Relaxed surfaces of Ba8Mn3WOs4O24 (R-3m)

Miller indices refer to the conventional cell with roughly a = 5.8 Å, c = 56.0 Å. A slab's termination, or an adsorbate's site, needn't be the most stable one. Unless it was free, the lattice is the bulk crystal's, which may come from another functional.

A (0001) slab (16 Ba, 6 Mn, 48 O, 8 Os and 2 W atoms, net moment 1.9 μB), relaxed in r2SCAN+U with the first 60 atoms held:
80
Lattice="5.7622 0 0 -2.8811 4.9903 0 0 0 52.3572" pbc="T T F"
Os 0 3.327 12.579
O 0 1.751 13.677
O -1.365 4.115 13.677
O 1.365 4.115 13.677
Ba 2.881 1.663 13.783
Mn 0 0 14.937
Ba 0 3.327 16.105
O 1.522 0.879 16.207
O 4.24 0.879 16.207
O 2.881 3.233 16.207
W 2.881 1.663 17.322
O 2.881 0.094 18.437
O 1.522 2.448 18.437
O 4.24 2.448 18.437
Ba 0 0 18.54
Mn 0 3.327 19.707
Ba 2.881 1.663 20.862
O 0 1.576 20.967
O -1.516 4.202 20.967
O 1.516 4.202 20.967
Os 0 0 22.066
O 1.441 0.832 23.225
O 4.321 0.832 23.225
Ba 0 3.327 23.228
O 2.881 3.326 23.225
Os 2.881 1.663 24.382
O 2.881 0.084 25.482
O 1.513 2.453 25.482
O 4.249 2.453 25.482
Ba 0 0 25.613
Mn 0 3.327 26.744
Ba 2.881 1.663 27.876
O 0 1.58 28.007
O -1.513 4.2 28.007
O 1.513 4.2 28.007
Os 0 0 29.106
O 1.44 0.831 30.263
O 4.323 0.831 30.263
Ba 0 3.327 30.261
O 2.881 3.328 30.263
Os 2.881 1.663 31.423
O 2.881 0.087 32.521
O 1.516 2.451 32.521
O 4.246 2.451 32.521
Ba 0 0 32.627
Mn 0 3.327 33.782
Ba 2.881 1.663 34.949
O 0 1.57 35.052
O -1.522 4.205 35.052
O 1.522 4.205 35.052
W 0 0 36.166
O 1.359 0.785 37.281
O 4.403 0.785 37.281
O 2.881 3.421 37.281
Ba 0 3.327 37.384
Mn 2.881 1.663 38.551
Ba 0 0 39.706
O -1.365 2.539 39.812
O 1.365 2.539 39.812
O 0 4.903 39.812
Mn 0 0 8.147
Ba 0 3.327 9.142
O 1.48 0.854 9.164
O 4.282 0.854 9.164
O 2.881 3.281 9.164
Os 2.881 1.663 10.206
O -1.431 2.501 11.388
O 1.431 2.501 11.388
O 0 4.979 11.388
Ba 0 0 11.486
Os 0 3.327 40.901
O 0 1.677 42.083
Ba 2.881 1.663 42.113
O -1.429 4.152 42.083
O 1.429 4.152 42.083
Os 0 0 43.285
O 1.349 0.779 44.24
O 4.414 0.779 44.24
O 2.881 3.433 44.24
Ba 0 3.327 44.404

A (0001) slab (16 Ba, 6 Mn, 48 O, 8 Os and 2 W atoms, net moment 1.9 μB), relaxed in r2SCAN+U with the first 60 atoms held:
80
Lattice="5.7622 0 0 -2.8811 4.9903 0 0 0 52.3339" pbc="T T F"
O 0 1.747 12.52
O -1.368 4.117 12.52
O 1.368 4.117 12.52
Ba 2.881 1.663 12.651
Mn 0 0 13.783
Ba 0 3.327 14.914
O 1.513 0.874 15.045
O 4.249 0.874 15.045
O 2.881 3.243 15.045
Os 2.881 1.663 16.145
Ba 0 0 17.299
O 2.881 0.001 17.301
O 1.441 2.495 17.301
O 4.321 2.495 17.301
Os 0 3.327 18.461
O 0 1.751 19.559
O -1.365 4.115 19.559
O 1.365 4.115 19.559
Ba 2.881 1.663 19.665
Mn 0 0 20.82
Ba 0 3.327 21.987
O 1.522 0.879 22.09
O 4.24 0.879 22.09
O 2.881 3.233 22.09
W 2.881 1.663 23.205
O 2.881 0.094 24.319
O 1.522 2.448 24.319
O 4.24 2.448 24.319
Ba 0 0 24.422
Mn 0 3.327 25.59
Ba 2.881 1.663 26.744
O 0 1.576 26.85
O -1.516 4.202 26.85
O 1.516 4.202 26.85
Os 0 0 27.948
O 1.441 0.832 29.108
O 4.321 0.832 29.108
Ba 0 3.327 29.11
O 2.881 3.326 29.108
Os 2.881 1.663 30.265
O 2.881 0.084 31.364
O 1.513 2.453 31.364
O 4.249 2.453 31.364
Ba 0 0 31.495
Mn 0 3.327 32.627
Ba 2.881 1.663 33.758
O 0 1.58 33.889
O -1.513 4.2 33.889
O 1.513 4.2 33.889
Os 0 0 34.989
O 1.44 0.831 36.146
O 4.323 0.831 36.146
Ba 0 3.327 36.144
O 2.881 3.328 36.146
Os 2.881 1.663 37.305
O 2.881 0.087 38.404
O 1.516 2.451 38.404
O 4.246 2.451 38.404
Ba 0 0 38.509
Mn 0 3.327 39.664
Ba 0 3.327 7.928
O 1.533 0.885 8.095
O 4.229 0.885 8.095
O 2.881 3.22 8.095
Os 2.881 1.663 9.053
Ba 0 0 10.222
O -1.427 2.503 10.252
O 1.427 2.503 10.252
O 0 4.975 10.252
Os 0 3.327 11.428
Ba 2.881 1.663 40.777
O 0 1.573 40.96
O -1.519 4.204 40.96
O 1.519 4.204 40.96
W 0 0 42.104
O 1.392 0.804 43.143
O 4.37 0.804 43.143
O 2.881 3.383 43.143
Ba 0 3.327 43.159
Mn 2.881 1.663 44.292
